Relaxed surfaces of BeCN2 (Pbcm)

Miller indices refer to the conventional cell with roughly a = 5.2 Å, b = 4.3 Å, c = 6.4 Å. A slab's termination, or an adsorbate's site, needn't be the most stable one. Unless it was free, the lattice is the bulk crystal's, which may come from another functional.

A (001) slab (8 Be, 8 C and 16 N atoms), relaxed in r2SCAN:
32
Lattice="4.3172 0 0 0 5.2299 0 0 0 23.2909" pbc="T T F"
N 1.736 0.549 6.7
C 0.328 0.604 6.708
N 4.102 1.79 6.731
Be 2.548 1.966 6.736
Be 0.389 3.264 6.736
N 1.944 3.44 6.731
C 2.487 4.626 6.708
N 3.894 4.681 6.7
N 0.419 0.548 10.002
C 1.825 0.604 10.001
N 2.368 1.79 9.999
Be 3.923 1.965 9.999
Be 1.765 3.265 9.999
N 0.209 3.44 9.999
C 3.984 4.626 10.001
N 2.577 4.682 10.002
N 1.74 0.548 13.289
C 0.333 0.604 13.29
N 4.108 1.79 13.292
Be 2.553 1.965 13.292
Be 0.394 3.265 13.292
N 1.949 3.44 13.292
C 2.492 4.626 13.29
N 3.898 4.682 13.289
N 0.423 0.549 16.591
C 1.831 0.604 16.582
N 2.374 1.79 16.56
Be 3.928 1.966 16.555
Be 1.769 3.264 16.555
N 0.215 3.44 16.56
C 3.989 4.626 16.582
N 2.582 4.681 16.591

A (101) slab (20 Be, 20 C and 40 N atoms), relaxed in r2SCAN:
80
Lattice="4.3172 0 0 0 8.4057 0 0 0 34.9212" pbc="T T F"
N 1.887 0.194 7.112
Be 0.283 0.016 7.322
C 2.394 1.301 7.608
N 3.795 1.404 7.589
N 1.643 2.294 8.206
Be 1.871 7.377 8.207
C 0.234 2.314 8.294
N 0.273 7.128 8.343
N 4.015 3.184 9.099
Be 2.459 3.26 9.25
C 4.08 7.347 9.532
N 2.677 7.335 9.617
Be 0.306 3.938 10.362
N 1.859 4.006 10.522
N 0.513 7.645 10.654
C 1.92 7.712 10.703
C 2.404 4.533 11.582
N 3.812 4.55 11.636
N 2.456 8.169 11.797
Be 4.013 8.269 11.933
C 0.25 5.108 12.643
N 1.654 5.059 12.609
Be 1.848 0.64 12.983
N 0.294 0.762 13.105
N 4.027 5.721 13.661
Be 2.47 5.823 13.801
N 2.659 1.602 14.018
C 4.066 1.561 13.979
N 0.499 2.329 14.838
C 1.906 2.365 14.881
Be 0.315 6.575 14.866
N 1.872 6.681 15.006
N 2.447 3.144 15.774
Be 4.002 3.249 15.913
C 2.415 7.394 15.954
N 3.82 7.424 16.001
Be 1.842 4.067 16.923
C 0.255 8.126 16.915
N 1.662 8.092 16.871
N 0.287 4.17 17.065
N 4.03 0.44 17.856
Be 2.475 0.543 17.998
C 4.062 4.89 18.007
N 2.655 4.924 18.05
N 0.497 5.592 18.92
Be 0.316 1.361 19.008
C 1.902 5.622 18.967
N 1.87 1.466 19.147
N 2.445 6.335 19.915
C 2.411 2.246 20.041
N 3.818 2.281 20.083
Be 4.002 6.441 20.055
C 0.251 3.049 20.942
N 1.658 3.009 20.903
Be 1.847 7.193 21.121
N 0.291 7.295 21.26
N 4.024 3.848 21.816
Be 2.469 3.97 21.938
C 4.067 7.908 22.278
N 2.664 7.957 22.313
Be 0.304 4.747 22.988
N 1.861 4.847 23.124
N 0.505 0.06 23.285
C 1.914 0.078 23.339
C 2.397 5.304 24.218
N 3.804 5.371 24.267
N 2.459 0.604 24.399
Be 4.011 0.672 24.559
N 1.64 5.681 25.304
C 0.237 5.669 25.39
Be 1.858 1.35 25.671
N 0.302 1.427 25.823
C 4.083 2.296 26.627
N 4.044 5.888 26.578
N 2.675 2.316 26.715
Be 2.447 5.639 26.715
N 0.522 3.207 27.332
C 1.923 3.309 27.313
Be 4.034 4.594 27.599
N 2.43 4.416 27.81

A (021) slab (24 Be, 24 C and 48 N atoms), relaxed in r2SCAN with the first 36 atoms held:
96
Lattice="5.2299 0 0 0 13.8511 0 0 0 25.4923" pbc="T T F"
N 4.682 0.761 10.578
N 0.548 7.686 10.578
N 0.548 4.147 10.812
N 4.682 11.072 10.812
N 3.44 4.081 11.011
N 1.79 11.007 11.011
C 4.626 3.912 11.527
C 0.604 10.838 11.527
Be 1.965 3.893 11.584
Be 3.265 10.819 11.584
Be 1.965 0.341 11.857
C 4.626 0.322 11.914
C 0.604 7.248 11.914
Be 3.265 7.267 11.857
N 3.44 0.153 12.43
N 1.79 7.079 12.43
N 0.548 0.088 12.629
N 4.682 7.013 12.629
N 4.682 3.474 12.863
N 0.548 10.399 12.863
N 1.79 3.408 13.062
N 3.44 10.334 13.062
C 0.604 3.239 13.578
Be 3.265 3.22 13.635
Be 1.965 10.146 13.635
C 4.626 10.165 13.578
Be 1.965 6.594 13.908
Be 3.265 13.519 13.908
C 4.626 6.575 13.965
C 0.604 13.501 13.965
N 3.44 6.406 14.481
N 1.79 13.331 14.481
N 0.548 6.341 14.68
N 4.682 13.266 14.68
N 0.548 2.801 14.914
N 4.682 9.727 14.914
N 3.451 6.052 7.239
N 1.779 12.978 7.239
N 0.569 6.32 7.397
N 4.661 13.246 7.397
Be 1.979 5.491 7.618
Be 3.251 12.417 7.618
C 4.598 5.658 7.734
C 0.632 12.583 7.734
Be 1.936 0.668 7.753
Be 3.294 7.594 7.753
C 4.554 0.626 7.973
C 0.675 7.551 7.973
N 3.401 1.222 8.179
N 1.829 8.148 8.179
N 0.522 1.123 8.522
N 4.708 8.048 8.522
N 4.655 4.737 8.757
N 0.575 11.662 8.757
N 1.772 4.52 8.865
N 3.458 11.446 8.865
C 0.604 4.465 9.448
C 4.626 11.391 9.448
Be 3.242 4.372 9.484
Be 1.988 11.298 9.484
Be 3.265 1.179 9.798
Be 1.965 8.105 9.798
C 0.629 0.997 9.884
C 4.601 7.923 9.884
N 1.812 1.022 10.448
N 3.418 7.948 10.448
N 3.418 2.539 15.045
N 1.812 9.465 15.045
C 4.601 2.564 15.608
C 0.629 9.49 15.608
Be 1.965 2.382 15.694
Be 3.265 9.308 15.694
C 0.604 6.022 16.044
Be 3.242 6.115 16.008
C 4.626 12.947 16.044
Be 1.988 13.041 16.008
N 1.772 5.967 16.628
N 3.458 12.892 16.628
N 4.655 5.751 16.735
N 0.575 12.676 16.735
N 4.708 2.439 16.97
N 0.522 9.364 16.97
N 1.829 2.339 17.313
N 3.401 9.265 17.313
C 0.675 2.936 17.519
C 4.554 9.862 17.519
Be 3.294 2.893 17.74
Be 1.936 9.819 17.74
C 4.598 4.829 17.758
C 0.632 11.755 17.758
Be 1.979 4.996 17.875
Be 3.251 11.921 17.875
N 0.569 4.167 18.095
N 4.661 11.092 18.095
N 3.451 4.435 18.254
N 1.779 11.361 18.254
